Relaxed point defects in Y2La4O6P3Cu3 (Cmcm)

Each is one defect in a periodic cell, named by the atoms that it adds and removes. Nearby atoms may have rearranged, and its site needn't be the most stable one. Unless it was free, the lattice is the bulk crystal's, which may come from another functional.

Cu in place of one O atom (Cu19La24O35P18Y12, charge +1), relaxed in r2SCAN:
108
Lattice="-11.927 0 0 -5.9635 10.3383 0 0 0 -14.9393" pbc="T T T"
O -5.905 1.029 -14.107
O -1.998 1.203 -14.104
O -11.973 4.59 -14.113
O -7.845 4.697 -14.097
O -4.074 4.654 -14.07
O -6.002 7.91 -14.107
O -13.773 8.052 -14.097
O -10.019 8.088 -14.067
Y -12.197 2.47 -13.52
Y -5.971 5.762 -13.528
Y -11.914 9.198 -13.53
La -4.003 2.302 -13.432
La -7.718 2.404 -13.43
La -9.955 5.732 -13.433
La -13.922 5.752 -13.432
La -15.898 8.927 -13.429
La -7.937 9.193 -13.434
Cu -10.048 1.206 -12.836
P -11.901 0.038 -11.28
P -7.97 0.012 -11.267
P -9.961 3.406 -11.279
Cu -5.977 1.112 -11.189
Cu -1.969 1.151 -11.198
P -13.902 3.441 -11.239
P -5.952 3.475 -11.192
Cu -11.92 4.579 -11.2
Cu -7.95 4.603 -11.203
Cu -3.988 4.601 -11.206
P -11.924 6.916 -11.194
P -7.931 6.881 -11.216
P -3.995 6.867 -11.191
Cu -9.951 8.048 -11.229
Cu -5.971 8.032 -11.206
Cu -13.893 8.071 -11.184
P -9.958 10.325 -11.195
Cu -9.961 1.162 -10.597
La -7.868 2.327 -8.987
La -3.983 2.287 -9.009
La -13.899 5.739 -9.01
La -9.947 5.746 -9.009
La -15.911 9.105 -8.988
La -7.947 9.177 -9.009
Y -11.973 2.342 -8.896
Y -5.959 5.756 -8.915
Y -11.907 9.194 -8.914
O -10.028 1.201 -8.473
O -5.951 1.048 -8.356
O -1.901 1.201 -8.371
O -11.93 4.506 -8.36
O -4.056 4.642 -8.367
O -7.856 4.655 -8.364
O -5.97 7.938 -8.353
O -13.815 8.088 -8.368
O -10.017 8.085 -8.356
O -7.864 2.236 -6.594
O -4.061 2.234 -6.594
O -11.907 2.383 -6.61
O -13.818 5.693 -6.596
O -10.029 5.681 -6.594
O -5.958 5.832 -6.604
O -15.994 9.14 -6.593
O -7.856 9.139 -6.593
O -11.918 9.279 -6.601
La -9.943 1.148 -5.965
Y -5.953 1.124 -6.025
Y -11.924 4.579 -6.029
Y -5.964 8.015 -6.025
La -1.975 1.148 -5.94
La -7.934 4.603 -5.937
La -3.978 4.595 -5.946
La -13.891 8.04 -5.938
La -9.942 8.039 -5.939
P -3.992 0.008 -3.754
Cu -11.917 2.31 -3.753
Cu -7.937 2.282 -3.752
Cu -3.986 2.286 -3.756
P -5.965 3.419 -3.765
P -13.889 3.451 -3.761
Cu -13.896 5.73 -3.755
Cu -9.948 5.726 -3.755
Cu -5.955 5.758 -3.756
P -11.922 6.866 -3.754
P -7.929 6.9 -3.754
P -3.994 6.907 -3.764
Cu -15.912 9.183 -3.753
Cu -11.921 9.205 -3.755
Cu -7.927 9.178 -3.754
P -7.936 0.01 -3.746
P -9.957 3.446 -3.744
P -5.954 10.321 -3.743
La -1.99 1.149 -1.574
La -7.939 4.604 -1.574
La -3.989 4.6 -1.566
La -13.889 8.043 -1.579
La -9.942 8.04 -1.552
Y -5.957 1.121 -1.488
La -9.954 1.154 -1.541
Y -11.929 4.592 -1.483
Y -5.968 8.026 -1.484
O -7.877 2.227 -0.883
O -4.079 2.257 -0.932
O -13.845 5.695 -0.934
O -10.027 5.685 -0.915
O -5.958 5.837 -0.924
O -7.861 9.142 -0.914
O -15.994 9.156 -0.882
O -11.917 9.276 -0.912
O -11.915 2.391 -0.849

Cu in place of one O atom (Cu19La24O35P18Y12, charge -1, atomic moments summing to 1 μB), relaxed in r2SCAN:
108
Lattice="-11.927 0 0 -5.9635 10.3383 0 0 0 -14.9393" pbc="T T T"
O -5.877 1.01 -14.1
O -2.053 1.197 -14.088
O -11.995 4.641 -14.107
O -7.825 4.726 -14.079
O -4.079 4.657 -14.056
O -6.01 7.901 -14.092
O -13.752 8.041 -14.082
O -10.01 8.084 -14.041
Cu -10.051 1.244 -13.667
Y -12.253 2.502 -13.54
Y -5.962 5.768 -13.508
Y -11.911 9.194 -13.513
La -4.017 2.305 -13.405
La -7.689 2.411 -13.422
La -9.952 5.698 -13.424
La -13.931 5.764 -13.404
La -15.893 8.934 -13.412
La -7.909 9.206 -13.42
Cu -9.934 1.14 -11.265
P -11.913 0.013 -11.161
Cu -5.953 1.117 -11.166
Cu -1.963 1.155 -11.179
P -13.905 3.44 -11.218
P -9.948 3.42 -11.182
Cu -11.92 4.567 -11.183
Cu -7.942 4.603 -11.17
Cu -3.99 4.603 -11.177
P -11.917 6.9 -11.181
P -7.929 6.877 -11.187
P -3.993 6.869 -11.152
Cu -13.885 8.046 -11.163
Cu -9.948 8.044 -11.227
Cu -5.97 8.022 -11.168
P -13.874 10.315 -11.172
P -9.944 10.324 -11.179
P -5.951 3.472 -11.143
La -7.946 2.282 -9.008
La -3.984 2.284 -8.992
La -13.897 5.736 -8.994
La -9.95 5.736 -9
La -15.912 9.19 -9.007
La -7.941 9.179 -8.999
Y -11.905 2.297 -8.918
Y -5.962 5.754 -8.906
Y -11.924 9.203 -8.908
O -1.885 1.205 -8.356
O -11.927 4.485 -8.351
O -5.955 1.054 -8.336
O -10.017 1.194 -8.342
O -7.86 4.644 -8.348
O -4.055 4.64 -8.348
O -5.96 7.939 -8.337
O -13.818 8.084 -8.346
O -10.026 8.086 -8.338
O -7.865 2.237 -6.585
O -4.058 2.231 -6.586
O -11.907 2.38 -6.595
O -13.815 5.692 -6.591
O -10.033 5.673 -6.583
O -5.963 5.827 -6.599
O -15.995 9.139 -6.584
O -7.852 9.139 -6.579
O -11.927 9.283 -6.588
Y -5.961 1.131 -6.026
Y -11.93 4.566 -6.029
Y -5.956 8.012 -6.029
La -9.94 1.146 -5.929
La -1.964 1.155 -5.938
La -7.934 4.591 -5.938
La -3.979 4.594 -5.936
La -13.904 8.045 -5.937
La -9.945 8.038 -5.935
P -3.994 0.005 -3.761
Cu -3.99 2.284 -3.757
P -5.965 3.425 -3.779
P -13.9 3.455 -3.789
Cu -13.899 5.733 -3.751
Cu -9.949 5.727 -3.75
P -11.924 6.867 -3.761
P -7.932 6.898 -3.757
P -3.996 6.903 -3.781
Cu -11.921 9.203 -3.754
Cu -7.93 9.176 -3.754
P -7.934 0.009 -3.732
Cu -11.926 2.315 -3.724
Cu -7.934 2.284 -3.719
P -9.96 3.45 -3.72
Cu -5.96 5.759 -3.745
Cu -15.915 9.18 -3.723
P -5.96 10.32 -3.718
La -1.998 1.146 -1.555
La -3.993 4.601 -1.553
La -13.888 8.052 -1.558
Y -5.945 1.116 -1.474
La -9.96 1.164 -1.528
Y -11.942 4.617 -1.469
La -7.948 4.595 -1.545
La -9.937 8.038 -1.529
Y -5.966 8.032 -1.459
O -7.767 2.275 -0.914
O -4.085 2.274 -0.928
O -12.084 2.476 -0.897
O -13.868 5.702 -0.933
O -10.028 5.712 -0.911
O -5.948 5.837 -0.919
O -15.966 9.053 -0.908
O -7.879 9.125 -0.905
O -11.898 9.262 -0.904

Cu in place of one O atom (Cu19La24O35P18Y12, charge -3), relaxed in r2SCAN:
108
Lattice="-11.927 0 0 -5.9635 10.3383 0 0 0 -14.9393" pbc="T T T"
O -5.853 0.987 -14.106
O -2.103 1.18 -14.083
O -12.003 4.694 -14.107
O -4.073 4.655 -14.054
O -7.822 4.761 -14.067
O -6.036 7.889 -14.084
O -13.721 8.033 -14.08
O -10.006 8.081 -14.019
Cu -10.082 1.268 -13.799
Y -12.282 2.518 -13.604
Y -5.954 5.767 -13.507
Y -11.902 9.189 -13.509
La -4.033 2.311 -13.397
La -7.699 2.402 -13.446
La -9.95 5.672 -13.429
La -13.94 5.774 -13.393
La -15.891 8.95 -13.434
La -7.893 9.221 -13.424
Cu -9.921 1.135 -11.338
Cu -5.95 1.118 -11.167
Cu -1.956 1.158 -11.181
P -13.904 3.441 -11.196
Cu -11.919 4.56 -11.184
Cu -7.94 4.601 -11.165
Cu -3.993 4.605 -11.168
P -11.915 6.897 -11.165
P -7.925 6.876 -11.16
Cu -13.883 8.043 -11.166
Cu -9.944 8.041 -11.234
Cu -5.966 8.024 -11.164
P -9.939 10.324 -11.163
P -11.905 0.014 -11.131
P -9.942 3.416 -11.146
P -5.952 3.471 -11.114
P -3.993 6.872 -11.126
P -13.861 10.308 -11.133
La -7.953 2.279 -9.021
La -3.984 2.284 -8.995
La -13.898 5.738 -8.996
La -9.951 5.728 -9.005
La -15.911 9.197 -9.019
La -7.936 9.182 -9.003
Y -11.894 2.292 -8.933
Y -5.96 5.753 -8.907
Y -11.926 9.205 -8.909
O -5.948 1.052 -8.322
O -10.013 1.191 -8.324
O -1.88 1.207 -8.349
O -11.929 4.483 -8.344
O -7.856 4.644 -8.334
O -4.054 4.64 -8.338
O -5.958 7.938 -8.326
O -13.811 8.08 -8.332
O -10.025 8.085 -8.33
O -7.865 2.233 -6.588
O -4.055 2.231 -6.59
O -11.901 2.379 -6.6
O -13.815 5.692 -6.594
O -10.034 5.669 -6.584
O -5.964 5.827 -6.598
O -15.993 9.141 -6.588
O -7.847 9.139 -6.579
O -11.928 9.283 -6.584
Y -5.959 1.134 -6.025
Y -11.933 4.562 -6.029
Y -5.95 8.01 -6.027
La -9.937 1.144 -5.925
La -1.958 1.158 -5.939
La -7.93 4.586 -5.934
La -3.98 4.594 -5.933
La -13.907 8.043 -5.935
La -9.944 8.035 -5.937
P -3.992 0.003 -3.784
Cu -3.991 2.282 -3.756
P -5.966 3.426 -3.798
P -13.903 3.452 -3.827
Cu -9.949 5.725 -3.756
P -11.923 6.865 -3.782
P -7.932 6.894 -3.776
P -3.996 6.902 -3.802
Cu -11.92 9.201 -3.764
Cu -7.927 9.172 -3.763
P -7.932 0.009 -3.734
Cu -11.929 2.312 -3.711
Cu -7.937 2.284 -3.703
P -9.964 3.448 -3.717
Cu -13.899 5.73 -3.747
Cu -5.961 5.758 -3.727
Cu -15.911 9.18 -3.705
P -5.958 10.317 -3.715
Y -5.935 1.105 -1.466
La -1.999 1.125 -1.544
La -9.968 1.169 -1.515
Y -11.931 4.637 -1.459
La -7.969 4.582 -1.519
La -3.988 4.599 -1.544
La -9.932 8.038 -1.52
La -13.881 8.059 -1.545
Y -5.968 8.043 -1.434
O -7.67 2.316 -0.919
O -4.091 2.282 -0.94
O -12.251 2.56 -0.913
O -13.877 5.71 -0.946
O -10.032 5.759 -0.918
O -5.939 5.833 -0.924
O -15.94 8.944 -0.911
O -7.911 9.098 -0.911
O -11.875 9.247 -0.909

Cu in place of one O atom (Cu19La24O35P18Y12, charge -2, atomic moments summing to 0.5 μB), relaxed in r2SCAN:
108
Lattice="-11.927 0 0 -5.9635 10.3383 0 0 0 -14.9393" pbc="T T T"
O -5.88 1.003 -14.103
O -2.081 1.122 -14.111
O -11.952 4.697 -14.135
O -7.831 4.731 -14.079
O -4.125 4.684 -14.056
O -6.013 7.904 -14.094
O -13.745 8.05 -14.082
O -10.006 8.078 -14.042
Cu -10.136 1.291 -13.666
Y -12.359 2.562 -13.614
Y -5.978 5.778 -13.504
Y -11.898 9.189 -13.511
La -3.991 2.332 -13.409
La -7.707 2.389 -13.416
La -13.938 5.73 -13.407
La -9.944 5.691 -13.427
La -15.882 8.957 -13.408
La -7.902 9.202 -13.423
Cu -9.907 1.127 -11.276
P -11.9 0.013 -11.152
Cu -5.938 1.117 -11.173
Cu -1.95 1.155 -11.182
P -13.901 3.438 -11.177
P -9.941 3.412 -11.166
Cu -11.915 4.556 -11.185
Cu -7.938 4.598 -11.165
Cu -3.992 4.604 -11.173
P -11.909 6.891 -11.174
P -7.922 6.873 -11.176
Cu -13.875 8.035 -11.171
Cu -9.943 8.041 -11.224
Cu -5.962 8.023 -11.164
P -9.931 10.322 -11.169
P -5.949 3.468 -11.13
P -3.988 6.87 -11.138
P -13.85 10.302 -11.134
La -7.941 2.275 -9.011
La -3.975 2.285 -8.995
La -13.893 5.73 -8.995
La -9.945 5.731 -9.004
La -15.903 9.19 -9.01
La -7.935 9.178 -9.003
Y -11.901 2.296 -8.926
Y -5.96 5.753 -8.907
Y -11.924 9.204 -8.909
O -5.943 1.051 -8.323
O -10.015 1.193 -8.327
O -1.879 1.198 -8.35
O -11.92 4.484 -8.344
O -7.855 4.643 -8.341
O -4.055 4.64 -8.34
O -5.956 7.938 -8.331
O -13.81 8.077 -8.332
O -10.021 8.084 -8.335
O -7.861 2.234 -6.582
O -4.052 2.234 -6.585
O -11.907 2.38 -6.597
O -13.814 5.687 -6.589
O -10.031 5.672 -6.582
O -5.962 5.827 -6.597
O -15.993 9.137 -6.582
O -7.849 9.137 -6.579
O -11.925 9.28 -6.583
Y -5.955 1.131 -6.026
Y -11.928 4.563 -6.028
Y -5.953 8.01 -6.028
La -9.94 1.145 -5.926
La -1.96 1.155 -5.938
La -7.933 4.588 -5.937
La -3.979 4.594 -5.934
La -13.904 8.042 -5.935
La -9.941 8.036 -5.938
P -3.994 0.004 -3.772
Cu -3.993 2.284 -3.759
P -5.966 3.425 -3.782
P -13.904 3.456 -3.803
Cu -9.948 5.726 -3.752
P -11.924 6.866 -3.766
P -7.931 6.895 -3.773
P -3.997 6.904 -3.783
Cu -11.921 9.202 -3.757
Cu -7.927 9.174 -3.757
P -7.934 0.008 -3.735
Cu -11.929 2.316 -3.716
Cu -7.937 2.283 -3.714
P -9.961 3.449 -3.723
Cu -13.902 5.734 -3.749
Cu -5.959 5.758 -3.734
Cu -15.915 9.182 -3.716
P -5.959 10.321 -3.719
La -2.014 1.139 -1.556
Y -5.95 1.112 -1.466
La -9.971 1.172 -1.504
Y -11.945 4.638 -1.476
La -7.951 4.59 -1.54
La -3.988 4.599 -1.538
La -9.932 8.037 -1.531
Y -5.962 8.035 -1.453
La -13.89 8.057 -1.548
O -13.874 5.723 -0.951
O -7.766 2.267 -0.914
O -4.103 2.275 -0.941
O -12.14 2.51 -0.929
O -10.01 5.727 -0.933
O -5.96 5.841 -0.928
O -15.956 9.051 -0.908
O -7.88 9.103 -0.923
O -11.89 9.258 -0.908

Cu in place of one P atom (Cu19La24O36P17Y12, charge +2), loosely relaxed in r2SCAN:
108
Lattice="-11.927 0 0 -5.9635 10.3383 0 0 0 -14.9393" pbc="T T T"
O -5.965 1.057 -14.07
O -11.927 4.527 -14.087
O -7.869 4.641 -14.059
O -4.061 4.644 -14.063
O -5.958 7.953 -14.058
O -13.832 8.098 -14.067
O -10.019 8.104 -14.068
O -10.061 1.184 -14.021
O -1.87 1.186 -14.027
Y -11.93 2.366 -13.548
La -13.896 5.744 -13.452
La -9.952 5.748 -13.451
Y -5.969 5.745 -13.547
La -15.883 9.161 -13.458
Y -11.926 9.201 -13.535
La -7.96 9.156 -13.459
La -7.937 2.299 -13.443
La -3.992 2.297 -13.448
Cu -5.969 1.131 -11.206
Cu -9.854 1.196 -11.206
Cu -2.052 1.2 -11.213
P -13.872 3.444 -11.202
P -9.991 3.441 -11.205
P -5.957 3.46 -11.205
Cu -11.937 4.608 -11.206
Cu -7.944 4.6 -11.205
Cu -3.995 4.612 -11.205
P -15.875 6.893 -11.206
P -11.918 6.914 -11.205
P -7.949 6.899 -11.202
Cu -5.946 7.885 -11.206
Cu -13.881 8.038 -11.206
Cu -9.965 8.045 -11.205
P -13.892 10.295 -11.2
P -9.947 10.311 -11.205
Cu -5.966 10.331 -11.207
La -7.935 2.302 -8.967
La -3.992 2.295 -8.965
La -13.896 5.745 -8.958
La -9.955 5.743 -8.963
La -15.887 9.159 -8.954
La -7.959 9.161 -8.958
Y -11.929 2.363 -8.864
Y -5.964 5.744 -8.865
Y -11.923 9.199 -8.876
O -10.059 1.183 -8.388
O -1.87 1.186 -8.383
O -7.868 4.644 -8.352
O -5.961 7.952 -8.353
O -5.966 1.055 -8.343
O -11.929 4.525 -8.325
O -4.059 4.642 -8.349
O -13.833 8.1 -8.344
O -10.014 8.101 -8.344
O -7.877 2.227 -6.586
O -4.057 2.237 -6.582
O -11.926 2.412 -6.583
O -13.83 5.691 -6.566
O -10.02 5.693 -6.572
O -5.97 5.841 -6.587
O -15.982 9.129 -6.571
O -7.866 9.124 -6.576
O -11.927 9.288 -6.585
Y -5.961 1.13 -6.004
Y -11.921 4.594 -5.989
Y -5.957 8.023 -6.003
La -1.965 1.148 -5.93
La -9.964 1.15 -5.923
La -7.939 4.588 -5.916
La -3.989 4.604 -5.913
La -13.891 8.037 -5.901
La -9.961 8.042 -5.903
P -7.934 0.011 -3.737
P -3.993 0.012 -3.736
Cu -11.923 2.313 -3.736
Cu -7.936 2.284 -3.736
Cu -3.985 2.284 -3.736
P -5.963 3.418 -3.737
P -13.895 3.453 -3.738
P -9.959 3.453 -3.734
Cu -13.898 5.732 -3.736
Cu -9.947 5.729 -3.737
Cu -5.96 5.755 -3.737
P -11.924 6.868 -3.735
P -7.929 6.9 -3.74
P -3.999 6.902 -3.733
Cu -15.916 9.179 -3.737
Cu -11.922 9.21 -3.736
Cu -7.931 9.179 -3.737
P -5.963 10.316 -3.736
La -7.938 4.596 -1.555
La -3.986 4.598 -1.558
La -13.89 8.039 -1.57
La -9.956 8.043 -1.565
La -9.963 1.149 -1.546
Y -5.961 1.13 -1.47
La -1.963 1.148 -1.545
Y -11.924 4.594 -1.484
Y -5.959 8.024 -1.469
O -7.875 2.232 -0.887
O -4.056 2.232 -0.891
O -11.927 2.411 -0.89
O -13.831 5.692 -0.905
O -10.023 5.692 -0.901
O -5.965 5.841 -0.886
O -15.983 9.127 -0.902
O -7.866 9.128 -0.899
O -11.926 9.288 -0.888

Cu in place of one P atom (Cu19La24O36P17Y12, charge -2, atomic moments summing to 1 μB), relaxed in r2SCAN:
108
Lattice="-11.927 0 0 -5.9635 10.3383 0 0 0 -14.9393" pbc="T T T"
O -5.961 1.057 -14.083
O -9.988 1.243 -14.092
O -1.933 1.239 -14.087
O -11.933 4.509 -14.059
O -7.855 4.647 -14.073
O -4.066 4.644 -14.075
O -5.965 7.907 -14.093
O -13.805 8.086 -14.053
O -10.053 8.087 -14.055
Y -5.965 5.759 -13.51
Y -11.931 9.21 -13.495
Y -11.925 2.282 -13.442
La -7.946 2.295 -13.416
La -3.99 2.294 -13.424
La -13.911 5.749 -13.404
La -9.941 5.74 -13.392
La -15.977 9.221 -13.325
La -7.894 9.206 -13.337
Cu -5.973 1.136 -11.211
Cu -9.925 1.204 -11.212
Cu -2.05 1.206 -11.21
P -13.896 3.45 -11.211
P -9.944 3.461 -11.21
P -5.96 3.467 -11.21
Cu -11.93 4.59 -11.21
Cu -7.939 4.596 -11.21
Cu -3.989 4.595 -11.211
P -7.946 6.85 -11.211
P -11.931 6.921 -11.209
P -3.983 6.852 -11.209
Cu -5.972 7.942 -11.211
Cu -13.906 8.057 -11.211
Cu -9.96 8.053 -11.211
P -13.886 10.335 -11.212
P -9.974 10.33 -11.208
Cu -5.968 10.325 -11.21
La -15.975 9.221 -9.094
La -7.894 9.204 -9.085
Y -11.925 2.282 -8.978
La -7.946 2.295 -9.004
La -3.99 2.296 -8.998
La -13.911 5.747 -9.015
La -9.939 5.741 -9.028
Y -5.966 5.76 -8.91
Y -11.932 9.21 -8.925
O -11.931 4.508 -8.361
O -13.806 8.084 -8.366
O -10.055 8.087 -8.364
O -5.961 1.057 -8.338
O -9.988 1.244 -8.328
O -1.933 1.239 -8.335
O -7.854 4.645 -8.346
O -4.066 4.646 -8.344
O -5.962 7.907 -8.327
O -7.849 2.253 -6.57
O -4.077 2.25 -6.569
O -11.924 2.388 -6.596
O -13.83 5.692 -6.584
O -10.022 5.684 -6.587
O -5.961 5.823 -6.577
O -16.004 9.146 -6.593
O -7.853 9.143 -6.591
O -11.929 9.29 -6.591
Y -11.924 4.572 -6.06
Y -5.962 8.028 -6.05
Y -5.962 1.134 -6.025
La -9.95 1.152 -5.953
La -1.967 1.152 -5.956
La -13.913 8.056 -5.969
La -9.94 8.051 -5.969
La -7.937 4.599 -5.935
La -3.984 4.599 -5.933
P -7.933 0.006 -3.739
P -3.992 0.006 -3.741
Cu -11.921 2.318 -3.742
Cu -7.934 2.285 -3.741
Cu -3.982 2.283 -3.742
P -5.961 3.426 -3.742
P -13.893 3.458 -3.739
P -9.958 3.459 -3.74
Cu -13.89 5.74 -3.741
Cu -9.955 5.737 -3.741
Cu -5.959 5.767 -3.741
P -11.925 6.879 -3.742
P -7.936 6.903 -3.739
P -3.99 6.906 -3.741
Cu -15.916 9.18 -3.74
Cu -11.923 9.204 -3.741
Cu -7.931 9.18 -3.742
P -5.962 10.322 -3.743
Y -5.961 1.136 -1.455
La -1.964 1.149 -1.528
La -9.953 1.151 -1.528
La -7.936 4.597 -1.545
La -3.986 4.597 -1.547
La -13.912 8.055 -1.511
La -9.942 8.052 -1.512
Y -11.924 4.574 -1.42
Y -5.961 8.03 -1.43
O -4.073 2.249 -0.912
O -7.849 2.251 -0.91
O -11.925 2.39 -0.886
O -13.831 5.691 -0.896
O -10.02 5.685 -0.894
O -5.961 5.824 -0.905
O -16.003 9.144 -0.887
O -7.854 9.141 -0.891
O -11.929 9.291 -0.89

Cu in place of one P atom (Cu19La24O36P17Y12, charge -4), relaxed in r2SCAN:
108
Lattice="-11.927 0 0 -5.9635 10.3383 0 0 0 -14.9393" pbc="T T T"
O -5.882 1.084 -14.108
O -10.093 1.236 -14.08
O -1.899 1.206 -14.079
O -11.931 4.5 -14.09
O -4.06 4.643 -14.076
O -7.863 4.712 -14.056
O -6.003 7.923 -14.065
O -13.803 7.991 -14.097
O -10.012 8.083 -14.05
Y -11.941 2.321 -13.511
Y -5.956 5.759 -13.476
La -3.995 2.291 -13.409
La -13.908 5.737 -13.408
La -9.951 5.736 -13.396
Y -12.006 9.245 -13.403
La -7.935 9.188 -13.394
La -7.946 2.203 -13.29
La -15.84 9.229 -13.284
Cu -7.955 0.002 -11.216
P -0.045 0.025 -11.209
Cu -10.048 1.215 -11.211
Cu -5.924 1.152 -11.215
Cu -1.996 1.157 -11.212
P -13.89 3.429 -11.211
P -9.983 3.475 -11.209
P -5.941 3.49 -11.212
Cu -11.94 4.594 -11.21
Cu -7.935 4.606 -11.212
Cu -3.982 4.596 -11.212
P -11.921 6.894 -11.209
P -7.932 6.883 -11.209
P -4.001 6.85 -11.207
Cu -13.898 8.001 -11.21
Cu -9.953 8.049 -11.212
Cu -5.963 8.02 -11.21
P -9.94 10.332 -11.21
La -7.94 2.208 -9.128
La -15.838 9.233 -9.14
La -3.993 2.292 -9.011
La -13.907 5.74 -9.012
La -9.949 5.737 -9.024
Y -12.001 9.245 -9.016
La -7.934 9.19 -9.025
Y -11.938 2.323 -8.911
Y -5.953 5.759 -8.944
O -7.857 4.702 -8.363
O -6.007 7.924 -8.357
O -10.012 8.085 -8.369
O -5.882 1.086 -8.314
O -10.088 1.24 -8.343
O -1.898 1.208 -8.342
O -11.927 4.501 -8.331
O -4.06 4.64 -8.344
O -13.798 7.991 -8.324
O -7.861 2.255 -6.595
O -4.052 2.251 -6.554
O -11.939 2.399 -6.575
O -13.828 5.674 -6.561
O -10.045 5.682 -6.578
O -5.935 5.826 -6.588
O -15.999 9.134 -6.602
O -7.86 9.162 -6.578
O -11.926 9.284 -6.596
Y -5.972 1.131 -6.065
Y -5.956 8.026 -6.085
La -9.926 1.136 -5.986
Y -11.932 4.576 -6.028
La -7.932 4.595 -5.987
La -9.955 8.047 -5.985
La -13.904 8.06 -5.976
La -1.973 1.161 -5.937
La -3.976 4.593 -5.939
P -7.936 0.008 -3.741
P -3.993 0.002 -3.741
Cu -11.909 2.309 -3.741
Cu -7.933 2.286 -3.743
Cu -3.993 2.281 -3.74
P -5.968 3.43 -3.74
P -13.891 3.455 -3.74
P -9.949 3.455 -3.742
Cu -13.894 5.741 -3.742
Cu -9.945 5.734 -3.742
Cu -5.963 5.764 -3.741
P -11.922 6.877 -3.74
P -7.935 6.898 -3.74
P -3.994 6.904 -3.742
Cu -15.914 9.178 -3.741
Cu -11.924 9.207 -3.741
Cu -7.931 9.172 -3.742
P -5.959 10.318 -3.739
La -9.927 1.137 -1.498
La -1.976 1.159 -1.543
Y -11.935 4.572 -1.455
La -7.938 4.595 -1.493
La -3.976 4.592 -1.541
La -9.955 8.046 -1.496
La -13.908 8.059 -1.507
Y -5.976 1.127 -1.416
Y -5.959 8.022 -1.397
O -7.863 2.255 -0.884
O -4.054 2.252 -0.926
O -11.941 2.397 -0.907
O -13.827 5.675 -0.921
O -10.049 5.682 -0.904
O -5.937 5.823 -0.894
O -16.001 9.133 -0.883
O -7.86 9.161 -0.901
O -11.928 9.28 -0.886

Cu in place of one P atom (Cu19La24O36P17Y12, charge +1, atomic moments summing to 0.6 μB), loosely relaxed in r2SCAN:
108
Lattice="-11.927 0 0 -5.9635 10.3383 0 0 0 -14.9393" pbc="T T T"
O -5.961 1.055 -14.07
O -11.93 4.525 -14.075
O -7.858 4.64 -14.063
O -4.058 4.638 -14.064
O -5.963 7.943 -14.065
O -13.838 8.106 -14.057
O -10.021 8.098 -14.06
O -10.043 1.194 -14.04
O -1.864 1.189 -14.025
Y -11.916 2.359 -13.511
Y -5.964 5.748 -13.528
Y -11.927 9.203 -13.52
La -7.942 2.298 -13.429
La -3.988 2.292 -13.435
La -9.941 5.738 -13.423
La -13.903 5.751 -13.434
La -15.909 9.172 -13.413
La -7.954 9.157 -13.419
Cu -5.976 1.127 -11.206
Cu -9.908 1.202 -11.21
Cu -2.076 1.213 -11.208
P -13.867 3.447 -11.206
P -9.96 3.454 -11.205
P -5.947 3.453 -11.206
Cu -11.928 4.608 -11.206
Cu -7.934 4.591 -11.205
Cu -3.992 4.611 -11.205
P -11.927 6.918 -11.204
P -7.946 6.864 -11.206
P -3.973 6.882 -11.205
Cu -5.972 7.929 -11.203
Cu -13.898 8.045 -11.206
Cu -9.965 8.04 -11.206
P -13.9 10.31 -11.205
P -9.952 10.306 -11.205
Cu -5.969 10.321 -11.208
La -7.943 2.298 -8.986
La -3.989 2.293 -8.976
La -13.904 5.748 -8.979
La -9.939 5.737 -8.99
La -15.911 9.171 -9
La -7.953 9.155 -8.994
Y -11.92 2.36 -8.9
Y -5.964 5.747 -8.883
Y -11.928 9.202 -8.891
O -10.047 1.193 -8.375
O -1.864 1.186 -8.386
O -13.839 8.105 -8.354
O -10.023 8.097 -8.351
O -5.962 1.055 -8.342
O -11.929 4.526 -8.336
O -7.858 4.639 -8.347
O -4.059 4.638 -8.347
O -5.963 7.94 -8.344
O -7.863 2.233 -6.585
O -4.06 2.236 -6.584
O -11.924 2.406 -6.592
O -13.823 5.7 -6.576
O -10.027 5.694 -6.579
O -5.961 5.828 -6.586
O -15.995 9.135 -6.584
O -7.86 9.13 -6.582
O -11.929 9.279 -6.59
Y -5.959 1.121 -6.011
Y -11.924 4.584 -6.006
Y -5.96 8.016 -6.017
La -9.955 1.154 -5.933
La -1.965 1.151 -5.94
La -7.946 4.597 -5.923
La -3.972 4.602 -5.919
La -13.905 8.047 -5.917
La -9.949 8.045 -5.916
P -7.933 0.008 -3.734
P -3.99 0.008 -3.738
Cu -11.922 2.314 -3.736
Cu -7.933 2.283 -3.736
Cu -3.981 2.281 -3.736
P -5.959 3.417 -3.738
P -13.893 3.452 -3.733
P -9.957 3.453 -3.737
Cu -13.896 5.732 -3.736
Cu -9.949 5.73 -3.737
Cu -5.958 5.755 -3.736
P -11.925 6.869 -3.737
P -7.929 6.899 -3.735
P -3.996 6.902 -3.736
Cu -15.916 9.179 -3.737
Cu -11.921 9.207 -3.736
Cu -7.929 9.178 -3.737
P -5.962 10.318 -3.738
La -3.978 4.602 -1.553
La -13.904 8.043 -1.553
La -9.95 8.048 -1.554
Y -5.955 1.123 -1.461
La -1.964 1.146 -1.531
La -9.956 1.157 -1.538
Y -11.92 4.587 -1.466
La -7.945 4.596 -1.549
Y -5.957 8.02 -1.454
O -7.86 2.233 -0.889
O -4.055 2.236 -0.888
O -11.927 2.407 -0.881
O -13.824 5.695 -0.897
O -10.025 5.696 -0.894
O -5.962 5.832 -0.886
O -15.992 9.138 -0.889
O -7.86 9.128 -0.889
O -11.931 9.281 -0.882
